Relaxed structures from a DFT study of a neutral C atom on Si's site in clean Si(001)-2×1, with its top layer of Ge

They can include metastable forms and reference structures, such as a clean host or a free molecule. Learned potentials proposed many of the starting structures, and made any amorphous part.

A slab (CGe16H32Si207), relaxed in r2SCAN+rVV10 with the first 64 atoms held:
256
Lattice="15.3748 0 0 0 15.3748 0 0 0 32.5" pbc="T T F"
H 1.133 1.922 6
H 2.711 1.922 6
H 4.977 1.922 6
H 6.554 1.922 6
H 8.82 1.922 6
H 10.398 1.922 6
H 12.664 1.922 6
H 14.242 1.922 6
H 1.133 5.766 6
H 2.711 5.766 6
H 4.977 5.766 6
H 6.554 5.766 6
H 8.82 5.766 6
H 10.398 5.766 6
H 12.664 5.766 6
H 14.242 5.766 6
H 1.133 9.609 6
H 2.711 9.609 6
H 4.977 9.609 6
H 6.554 9.609 6
H 8.82 9.609 6
H 10.398 9.609 6
H 12.664 9.609 6
H 14.242 9.609 6
H 1.133 13.453 6
H 2.711 13.453 6
H 4.977 13.453 6
H 6.554 13.453 6
H 8.82 13.453 6
H 10.398 13.453 6
H 12.664 13.453 6
H 14.242 13.453 6
Si 0 1.922 6.968
Si 3.844 1.922 6.968
Si 7.687 1.922 6.968
Si 11.531 1.922 6.968
Si 0 5.766 6.968
Si 3.844 5.766 6.968
Si 7.687 5.766 6.968
Si 11.531 5.766 6.968
Si 0 9.609 6.968
Si 3.844 9.609 6.968
Si 7.687 9.609 6.968
Si 11.531 9.609 6.968
Si 0 13.453 6.968
Si 3.844 13.453 6.968
Si 7.687 13.453 6.968
Si 11.531 13.453 6.968
Si 0 0 8.327
Si 3.844 0 8.327
Si 7.687 0 8.327
Si 11.531 0 8.327
Si 0 3.844 8.327
Si 3.844 3.844 8.327
Si 7.687 3.844 8.327
Si 11.531 3.844 8.327
Si 0 7.687 8.327
Si 3.844 7.687 8.327
Si 7.687 7.687 8.327
Si 11.531 7.687 8.327
Si 0 11.531 8.327
Si 3.844 11.531 8.327
Si 7.687 11.531 8.327
Si 11.531 11.531 8.327
Si 1.922 0 9.691
Si 5.764 0 9.686
Si 9.609 0 9.682
Si 13.454 0 9.686
Si 1.922 3.845 9.683
Si 5.766 3.844 9.685
Si 9.609 3.844 9.68
Si 13.453 3.844 9.686
Si 1.921 7.687 9.684
Si 5.765 7.687 9.686
Si 9.609 7.687 9.68
Si 13.453 7.687 9.686
Si 1.922 11.53 9.683
Si 5.766 11.53 9.686
Si 9.609 11.531 9.68
Si 13.453 11.53 9.686
Si 1.922 1.929 11.048
Si 5.764 1.923 11.045
Si 9.609 1.924 11.036
Si 13.454 1.923 11.045
Si 1.921 5.765 11.041
Si 5.766 5.766 11.045
Si 9.609 5.766 11.035
Si 13.453 5.766 11.045
Si 1.921 9.609 11.041
Si 5.766 9.609 11.046
Si 9.609 9.609 11.035
Si 13.453 9.609 11.046
Si 1.922 13.446 11.048
Si 5.764 13.452 11.045
Si 9.609 13.451 11.037
Si 13.454 13.452 11.045
Si 0 1.93 12.409
Si 3.844 1.931 12.408
Si 7.691 1.923 12.397
Si 11.527 1.923 12.397
Si 0.002 5.765 12.403
Si 3.841 5.768 12.402
Si 7.694 5.766 12.398
Si 11.525 5.767 12.397
Si 0.003 9.609 12.403
Si 3.841 9.608 12.402
Si 7.694 9.608 12.398
Si 11.525 9.609 12.397
Si 0 13.444 12.409
Si 3.844 13.444 12.408
Si 7.691 13.451 12.397
Si 11.528 13.452 12.397
Si 0.01 0 13.755
Si 3.838 0 13.754
Si 7.698 0 13.751
Si 11.526 0 13.752
Si 7.691 3.845 13.756
Si 11.52 3.845 13.755
Si 3.844 3.856 13.773
Si 15.366 3.853 13.775
Si 0.01 7.687 13.76
Si 3.844 7.688 13.762
Si 7.703 7.687 13.756
Si 11.524 7.688 13.756
Si 3.844 11.519 13.773
Si 7.691 11.529 13.756
Si 11.52 11.531 13.755
Si 15.366 11.521 13.775
Si 1.925 0 15.129
Si 5.77 0 15.09
Si 9.612 0 15.125
Si 13.456 0 15.092
Si 1.918 3.847 15.133
Si 9.606 3.838 15.124
Si 5.779 3.867 15.122
Si 13.428 3.863 15.123
Si 1.927 7.687 15.131
Si 5.778 7.687 15.101
Si 9.615 7.687 15.135
Si 13.452 7.687 15.1
Si 1.918 11.528 15.133
Si 5.779 11.508 15.122
Si 9.606 11.536 15.124
Si 13.428 11.512 15.124
Si 5.764 1.924 16.439
Si 13.446 1.92 16.446
Si 5.763 13.451 16.44
Si 13.446 13.455 16.446
Si 1.92 1.922 16.493
Si 9.607 1.919 16.491
Si 1.925 5.768 16.496
Si 5.8 5.797 16.488
Si 9.612 5.755 16.489
Si 13.423 5.795 16.484
Si 1.924 9.607 16.497
Si 5.8 9.578 16.488
Si 9.612 9.619 16.489
Si 13.423 9.58 16.484
Si 1.92 13.453 16.493
Si 9.607 13.456 16.491
Si 3.869 1.922 17.823
Si 7.657 1.922 17.818
Si 11.551 1.916 17.828
Si 15.345 1.921 17.823
Si 3.876 5.768 17.827
Si 15.347 5.769 17.824
Si 3.876 9.606 17.827
Si 15.346 9.606 17.824
Si 3.869 13.452 17.823
Si 7.657 13.454 17.818
Si 11.551 13.458 17.828
Si 15.345 13.454 17.823
Si 7.716 5.806 17.881
Si 11.512 5.803 17.878
Si 7.716 9.569 17.881
Si 11.512 9.571 17.878
Si 3.859 0 19.179
Si 7.6 0 19.17
Si 11.533 0 19.195
Si 15.303 0 19.179
Si 3.911 3.843 19.181
Si 7.669 3.843 19.171
Si 11.595 3.843 19.172
Si 15.352 3.844 19.177
Si 3.912 7.687 19.178
Si 15.282 7.687 19.175
Si 3.911 11.532 19.18
Si 7.669 11.532 19.172
Si 11.595 11.531 19.172
Si 15.352 11.531 19.177
Si 7.926 7.687 19.337
Si 11.287 7.687 19.325
Si 1.89 0.001 20.446
Si 9.545 0 20.444
Si 1.947 3.846 20.446
Si 9.637 3.941 20.429
Si 1.903 7.688 20.443
C 9.618 7.687 20.389
Si 9.638 11.433 20.429
Si 1.947 11.53 20.445
Si 5.727 0 20.625
Si 13.421 -0.001 20.624
Si 5.796 3.849 20.619
Si 13.48 3.847 20.617
Si 5.84 7.687 20.596
Si 13.346 7.687 20.589
Si 5.796 11.527 20.619
Si 13.48 11.528 20.618
Si 9.596 6.073 21.522
Si 9.596 9.302 21.522
Si 1.92 1.923 21.784
Si 9.596 1.976 21.776
Si 1.924 5.769 21.786
Si 1.924 9.608 21.786
Si 9.596 13.399 21.776
Si 1.92 13.453 21.784
Si 5.763 1.925 22.011
Si 13.459 1.924 22.009
Si 5.767 5.781 21.99
Si 13.466 5.784 21.983
Si 5.767 9.594 21.99
Si 13.466 9.59 21.983
Si 5.763 13.45 22.011
Si 13.459 13.451 22.01
Si 11.399 5.713 23.108
Si 7.825 5.974 23.118
Si 7.825 9.4 23.118
Si 11.399 9.66 23.107
Si 0.076 1.793 23.285
Si 7.75 1.797 23.298
Si 11.453 2.04 23.259
Si 3.766 2.052 23.282
Si 3.779 5.643 23.277
Si 0.073 5.9 23.281
Si 0.072 9.472 23.282
Si 3.778 9.731 23.275
Si 3.766 13.321 23.282
Si 11.453 13.334 23.26
Si 0.077 13.579 23.285
Si 7.75 13.577 23.299
Ge 8.649 3.886 23.937
Ge 8.648 11.489 23.936
Ge 2.91 -0.001 24.093
Ge 10.592 0 24.106
Ge 0.932 3.848 24.09
Ge 2.912 7.686 24.092
Ge 10.565 7.687 24.081
Ge 0.933 11.524 24.09
Ge 10.983 3.935 24.715
Ge 10.982 11.438 24.714
Ge 0.529 -0.001 24.894
Ge 8.213 0 24.905
Ge 3.316 3.85 24.888
Ge 0.53 7.686 24.898
Ge 8.157 7.687 24.867
Ge 3.317 11.523 24.888

A slab (CGe16H32Si207), relaxed in r2SCAN+rVV10 with the first 64 atoms held:
256
Lattice="15.3748 0 0 0 15.3748 0 0 0 32.5" pbc="T T F"
H 1.133 1.922 6
H 2.711 1.922 6
H 4.977 1.922 6
H 6.554 1.922 6
H 8.82 1.922 6
H 10.398 1.922 6
H 12.664 1.922 6
H 14.242 1.922 6
H 1.133 5.766 6
H 2.711 5.766 6
H 4.977 5.766 6
H 6.554 5.766 6
H 8.82 5.766 6
H 10.398 5.766 6
H 12.664 5.766 6
H 14.242 5.766 6
H 1.133 9.609 6
H 2.711 9.609 6
H 4.977 9.609 6
H 6.554 9.609 6
H 8.82 9.609 6
H 10.398 9.609 6
H 12.664 9.609 6
H 14.242 9.609 6
H 1.133 13.453 6
H 2.711 13.453 6
H 4.977 13.453 6
H 6.554 13.453 6
H 8.82 13.453 6
H 10.398 13.453 6
H 12.664 13.453 6
H 14.242 13.453 6
Si 0 1.922 6.968
Si 3.844 1.922 6.968
Si 7.687 1.922 6.968
Si 11.531 1.922 6.968
Si 0 5.766 6.968
Si 3.844 5.766 6.968
Si 7.687 5.766 6.968
Si 11.531 5.766 6.968
Si 0 9.609 6.968
Si 3.844 9.609 6.968
Si 7.687 9.609 6.968
Si 11.531 9.609 6.968
Si 0 13.453 6.968
Si 3.844 13.453 6.968
Si 7.687 13.453 6.968
Si 11.531 13.453 6.968
Si 0 0 8.327
Si 3.844 0 8.327
Si 7.687 0 8.327
Si 11.531 0 8.327
Si 0 3.844 8.327
Si 3.844 3.844 8.327
Si 7.687 3.844 8.327
Si 11.531 3.844 8.327
Si 0 7.687 8.327
Si 3.844 7.687 8.327
Si 7.687 7.687 8.327
Si 11.531 7.687 8.327
Si 0 11.531 8.327
Si 3.844 11.531 8.327
Si 7.687 11.531 8.327
Si 11.531 11.531 8.327
Si 1.926 0.008 9.686
Si 5.765 0.002 9.685
Si 9.611 0.002 9.679
Si 13.449 0.008 9.691
Si 1.923 3.845 9.682
Si 5.766 3.845 9.685
Si 9.609 3.845 9.679
Si 13.451 3.845 9.687
Si 1.924 7.686 9.682
Si 5.766 7.686 9.685
Si 9.609 7.686 9.679
Si 13.451 7.686 9.687
Si 1.925 11.523 9.687
Si 5.764 11.529 9.685
Si 9.61 11.529 9.679
Si 13.449 11.524 9.691
Si 5.765 1.925 11.044
Si 9.609 1.925 11.034
Si 1.926 5.765 11.038
Si 5.768 5.765 11.045
Si 9.607 5.765 11.034
Si 13.448 5.765 11.048
Si 5.765 9.606 11.044
Si 9.609 9.606 11.034
Si 1.922 13.453 11.031
Si 5.765 13.453 11.04
Si 9.61 13.453 11.029
Si 13.452 13.453 11.041
Si 1.934 1.934 11.05
Si 13.441 1.934 11.059
Si 1.934 9.597 11.051
Si 13.441 9.598 11.059
Si 0.005 1.927 12.397
Si 3.857 1.946 12.423
Si 7.693 1.921 12.391
Si 11.506 1.945 12.421
Si 0.005 5.765 12.393
Si 3.844 5.765 12.402
Si 7.694 5.765 12.399
Si 11.518 5.766 12.402
Si 0.005 9.603 12.397
Si 3.857 9.586 12.423
Si 7.693 9.608 12.391
Si 11.506 9.588 12.421
Si 0.006 13.453 12.392
Si 3.838 13.454 12.391
Si 7.694 13.453 12.388
Si 11.525 13.453 12.391
Si 0.005 0.002 13.747
Si 3.833 0.003 13.748
Si 7.695 -0.001 13.744
Si 11.516 0.003 13.747
Si 0.012 11.529 13.746
Si 3.839 11.529 13.747
Si 7.702 11.531 13.742
Si 11.523 11.53 13.748
Si 0.011 3.849 13.753
Si 7.701 3.839 13.751
Si 3.874 3.877 13.799
Si 11.491 3.876 13.796
Si 0.004 7.681 13.754
Si 3.867 7.654 13.797
Si 7.693 7.69 13.752
Si 11.484 7.657 13.794
Si 1.918 0.003 15.121
Si 5.764 0.001 15.079
Si 9.604 0 15.121
Si 13.447 0.003 15.082
Si 1.93 3.849 15.126
Si 13.45 3.85 15.089
Si 1.922 7.683 15.125
Si 13.44 7.681 15.088
Si 1.926 11.529 15.121
Si 5.773 11.53 15.077
Si 9.612 11.531 15.121
Si 13.456 11.529 15.082
Si 5.826 3.892 15.154
Si 9.559 3.888 15.189
Si 5.815 7.636 15.154
Si 9.552 7.643 15.188
Si 5.775 1.924 16.424
Si 13.45 1.925 16.432
Si 13.403 5.766 16.437
Si 5.771 9.606 16.42
Si 13.449 9.607 16.431
Si 5.765 13.453 16.421
Si 13.452 13.454 16.424
Si 1.924 1.924 16.486
Si 9.606 1.924 16.481
Si 1.959 5.766 16.486
Si 1.923 9.608 16.485
Si 9.605 9.607 16.48
Si 1.92 13.454 16.481
Si 9.609 13.453 16.482
Si 6.039 5.763 16.623
Si 9.333 5.765 16.665
Si 3.879 1.927 17.807
Si 11.556 1.929 17.815
Si 15.346 1.926 17.813
Si 7.663 2.016 17.804
Si 3.957 5.764 17.804
C 7.661 5.765 17.793
Si 11.462 5.766 17.812
Si 15.341 5.768 17.805
Si 7.658 9.515 17.797
Si 3.878 9.601 17.806
Si 11.555 9.601 17.814
Si 15.345 9.61 17.812
Si 3.872 13.453 17.804
Si 7.656 13.452 17.801
Si 11.561 13.454 17.809
Si 15.345 13.455 17.807
Si 7.667 7.402 18.947
Si 7.641 4.127 18.956
Si 7.664 0.04 19.145
Si 7.62 11.486 19.141
Si 3.913 0.001 19.157
Si 11.601 0.001 19.165
Si 15.35 0 19.164
Si 3.869 3.854 19.159
Si 11.557 3.854 19.17
Si 15.308 3.852 19.164
Si 3.908 7.676 19.159
Si 11.594 7.676 19.17
Si 15.347 7.684 19.163
Si 3.87 11.528 19.156
Si 11.558 11.53 19.161
Si 15.307 11.535 19.164
Si 9.576 7.62 20.338
Si 1.949 0 20.421
Si 1.897 3.852 20.422
Si 9.542 3.9 20.352
Si 1.945 7.681 20.422
Si 1.898 11.532 20.42
Si 9.576 11.524 20.405
Si 9.629 15.372 20.412
Si 5.795 3.909 20.513
Si 5.845 7.623 20.514
Si 5.802 0.006 20.59
Si 13.482 0.002 20.614
Si 13.431 3.854 20.612
Si 13.48 7.684 20.612
Si 5.748 11.522 20.588
Si 13.428 11.534 20.612
Si 9.564 1.954 21.69
Si 9.56 9.561 21.674
Si 1.92 1.927 21.75
Si 1.921 5.766 21.771
Si 9.614 5.765 21.763
Si 1.915 9.606 21.752
Si 9.604 13.444 21.756
Si 1.93 13.453 21.761
Si 5.799 1.966 21.916
Si 5.799 9.566 21.919
Si 13.457 1.931 21.993
Si 5.765 5.767 21.977
Si 13.458 5.769 22.012
Si 13.447 9.609 21.993
Si 5.778 13.451 21.974
Si 13.462 13.455 22.009
Si 3.798 1.833 23.2
Si 11.418 1.839 23.193
Si 7.76 2.058 23.228
Si 3.793 9.461 23.204
Si 11.403 9.477 23.182
Si 7.764 9.712 23.219
Si 3.79 13.589 23.243
Si 0.083 2.048 23.264
Si 0.082 5.633 23.28
Si 7.757 5.628 23.254
Si 3.777 5.907 23.257
Si 11.456 5.922 23.271
Si 0.077 9.73 23.262
Si 0.095 13.32 23.274
Si 7.76 13.315 23.257
Si 11.454 13.598 23.265
Ge 8.612 0.003 24.037
Ge 2.957 11.521 24.035
Ge 10.564 11.541 24.024
Ge 0.965 0.002 24.064
Ge 2.925 3.857 24.062
Ge 10.573 3.875 24.054
Ge 0.949 7.685 24.075
Ge 8.623 7.673 24.064
Ge 3.365 0.033 24.829
Ge 10.984 0.054 24.819
Ge 8.201 11.502 24.839
Ge 0.548 3.835 24.881
Ge 8.197 3.835 24.862
Ge 3.338 7.706 24.858
Ge 11.002 7.729 24.862
Ge 0.579 11.517 24.867

A slab (CGe16H32Si207), relaxed in r2SCAN+rVV10 with the first 64 atoms held:
256
Lattice="15.3748 0 0 0 15.3748 0 0 0 32.5" pbc="T T F"
H 1.133 1.922 6
H 2.711 1.922 6
H 4.977 1.922 6
H 6.554 1.922 6
H 8.82 1.922 6
H 10.398 1.922 6
H 12.664 1.922 6
H 14.242 1.922 6
H 1.133 5.766 6
H 2.711 5.766 6
H 4.977 5.766 6
H 6.554 5.766 6
H 8.82 5.766 6
H 10.398 5.766 6
H 12.664 5.766 6
H 14.242 5.766 6
H 1.133 9.609 6
H 2.711 9.609 6
H 4.977 9.609 6
H 6.554 9.609 6
H 8.82 9.609 6
H 10.398 9.609 6
H 12.664 9.609 6
H 14.242 9.609 6
H 1.133 13.453 6
H 2.711 13.453 6
H 4.977 13.453 6
H 6.554 13.453 6
H 8.82 13.453 6
H 10.398 13.453 6
H 12.664 13.453 6
H 14.242 13.453 6
Si 0 1.922 6.968
Si 3.844 1.922 6.968
Si 7.687 1.922 6.968
Si 11.531 1.922 6.968
Si 0 5.766 6.968
Si 3.844 5.766 6.968
Si 7.687 5.766 6.968
Si 11.531 5.766 6.968
Si 0 9.609 6.968
Si 3.844 9.609 6.968
Si 7.687 9.609 6.968
Si 11.531 9.609 6.968
Si 0 13.453 6.968
Si 3.844 13.453 6.968
Si 7.687 13.453 6.968
Si 11.531 13.453 6.968
Si 0 0 8.327
Si 3.844 0 8.327
Si 7.687 0 8.327
Si 11.531 0 8.327
Si 0 3.844 8.327
Si 3.844 3.844 8.327
Si 7.687 3.844 8.327
Si 11.531 3.844 8.327
Si 0 7.687 8.327
Si 3.844 7.687 8.327
Si 7.687 7.687 8.327
Si 11.531 7.687 8.327
Si 0 11.531 8.327
Si 3.844 11.531 8.327
Si 7.687 11.531 8.327
Si 11.531 11.531 8.327
Si 1.925 0.008 9.687
Si 5.764 0.002 9.685
Si 9.61 0.002 9.679
Si 13.449 0.007 9.691
Si 1.924 3.845 9.682
Si 5.766 3.845 9.685
Si 9.609 3.845 9.679
Si 13.451 3.845 9.687
Si 1.923 7.686 9.682
Si 5.766 7.686 9.685
Si 9.609 7.686 9.679
Si 13.451 7.686 9.687
Si 1.926 11.523 9.686
Si 5.765 11.529 9.685
Si 9.611 11.529 9.679
Si 13.449 11.524 9.691
Si 5.765 1.925 11.045
Si 9.609 1.925 11.034
Si 1.926 5.766 11.038
Si 5.768 5.766 11.045
Si 9.607 5.766 11.034
Si 13.449 5.766 11.048
Si 5.765 9.606 11.045
Si 9.609 9.606 11.034
Si 1.922 13.453 11.031
Si 5.765 13.453 11.04
Si 9.61 13.453 11.029
Si 13.452 13.453 11.041
Si 1.934 1.934 11.05
Si 13.441 1.933 11.059
Si 1.934 9.597 11.05
Si 13.441 9.598 11.059
Si 0.005 1.928 12.397
Si 3.857 1.946 12.423
Si 7.693 1.922 12.391
Si 11.506 1.944 12.421
Si 0.005 5.765 12.393
Si 3.845 5.767 12.402
Si 7.694 5.765 12.398
Si 11.518 5.766 12.402
Si 0.005 9.603 12.397
Si 3.857 9.586 12.423
Si 7.694 9.609 12.391
Si 11.506 9.587 12.422
Si 0.006 13.452 12.392
Si 3.838 13.453 12.391
Si 7.694 13.452 12.388
Si 11.525 13.453 12.391
Si 0.012 0.001 13.746
Si 3.839 0.002 13.747
Si 7.702 -0.001 13.742
Si 11.523 0.002 13.748
Si 0.005 11.528 13.747
Si 3.833 11.529 13.747
Si 7.695 11.532 13.744
Si 11.516 11.53 13.747
Si 0.004 3.849 13.754
Si 7.693 3.84 13.752
Si 3.867 3.878 13.797
Si 11.484 3.876 13.795
Si 0.011 7.681 13.753
Si 3.874 7.655 13.798
Si 7.701 7.691 13.751
Si 11.491 7.656 13.796
Si 1.926 0.002 15.121
Si 5.773 0 15.077
Si 9.612 0 15.121
Si 13.456 0.002 15.082
Si 1.922 3.848 15.125
Si 13.44 3.85 15.089
Si 1.93 7.682 15.126
Si 13.451 7.681 15.089
Si 1.918 11.528 15.121
Si 5.764 11.53 15.079
Si 9.604 11.531 15.121
Si 13.447 11.528 15.082
Si 5.815 3.896 15.154
Si 9.551 3.888 15.189
Si 5.826 7.639 15.153
Si 9.559 7.643 15.189
Si 5.771 1.925 16.419
Si 13.449 1.924 16.431
Si 13.403 5.765 16.438
Si 5.775 9.607 16.424
Si 13.45 9.606 16.431
Si 5.765 13.453 16.422
Si 13.452 13.452 16.425
Si 1.923 1.924 16.485
Si 9.605 1.924 16.48
Si 1.959 5.765 16.486
Si 1.924 9.607 16.486
Si 9.606 9.607 16.481
Si 1.921 13.452 16.48
Si 9.609 13.453 16.482
Si 6.039 5.768 16.623
Si 9.333 5.766 16.665
Si 3.878 1.929 17.805
Si 11.555 1.93 17.814
Si 15.345 1.922 17.812
Si 7.658 2.016 17.797
Si 3.957 5.766 17.804
C 7.661 5.767 17.793
Si 11.462 5.764 17.813
Si 15.341 5.764 17.805
Si 7.663 9.515 17.803
Si 3.879 9.603 17.807
Si 11.556 9.602 17.815
Si 15.346 9.606 17.813
Si 3.872 13.453 17.805
Si 7.656 13.454 17.801
Si 11.561 13.451 17.809
Si 15.345 13.452 17.807
Si 7.667 4.129 18.947
Si 7.641 7.404 18.956
Si 7.62 0.045 19.141
Si 7.664 11.49 19.145
Si 3.87 0.004 19.156
Si 11.558 0.001 19.162
Si 15.347 3.847 19.163
Si 3.909 3.855 19.159
Si 11.595 3.854 19.17
Si 3.869 7.677 19.159
Si 11.558 7.676 19.171
Si 15.308 7.679 19.164
Si 3.913 11.529 19.157
Si 11.601 11.529 19.165
Si 15.35 11.531 19.164
Si 15.307 15.371 19.164
Si 9.576 3.909 20.337
Si 1.899 0.001 20.42
Si 9.576 0.007 20.405
Si 1.946 3.852 20.422
Si 9.542 7.63 20.352
Si 1.897 7.681 20.422
Si 1.95 11.532 20.421
Si 9.629 11.533 20.412
Si 5.845 3.908 20.514
Si 5.795 7.621 20.513
Si 5.748 0.008 20.588
Si 13.481 3.847 20.612
Si 13.431 7.676 20.612
Si 5.802 11.525 20.59
Si 13.483 11.53 20.614
Si 13.428 15.371 20.612
Si 9.56 1.969 21.675
Si 9.564 9.576 21.691
Si 1.915 1.926 21.752
Si 1.921 5.766 21.77
Si 9.615 5.765 21.762
Si 1.92 9.606 21.751
Si 1.93 13.455 21.76
Si 9.605 13.461 21.755
Si 5.799 1.965 21.919
Si 5.799 9.565 21.916
Si 13.448 1.922 21.994
Si 5.765 5.764 21.978
Si 13.458 5.761 22.012
Si 13.457 9.601 21.993
Si 5.778 13.455 21.974
Si 13.462 13.451 22.009
Si 7.764 1.818 23.219
Si 3.793 2.07 23.204
Si 11.404 2.056 23.183
Si 7.761 9.472 23.228
Si 3.798 9.698 23.2
Si 11.419 9.694 23.194
Si 3.79 13.316 23.244
Si 0.077 1.798 23.262
Si 3.777 5.624 23.257
Si 11.456 5.611 23.271
Si 0.083 5.895 23.279
Si 7.758 5.902 23.253
Si 0.083 9.48 23.266
Si 11.454 13.31 23.264
Si 0.095 13.583 23.273
Si 7.76 13.59 23.256
Ge 2.957 0.009 24.035
Ge 8.613 11.527 24.037
Ge 10.564 15.367 24.024
Ge 0.949 3.843 24.075
Ge 8.623 3.857 24.064
Ge 2.924 7.674 24.062
Ge 10.574 7.658 24.055
Ge 0.965 11.525 24.065
Ge 8.202 0.028 24.839
Ge 3.366 11.497 24.829
Ge 10.984 11.479 24.819
Ge 0.58 0.012 24.867
Ge 3.338 3.824 24.858
Ge 11.003 3.804 24.863
Ge 0.548 7.693 24.881
Ge 8.199 7.695 24.861
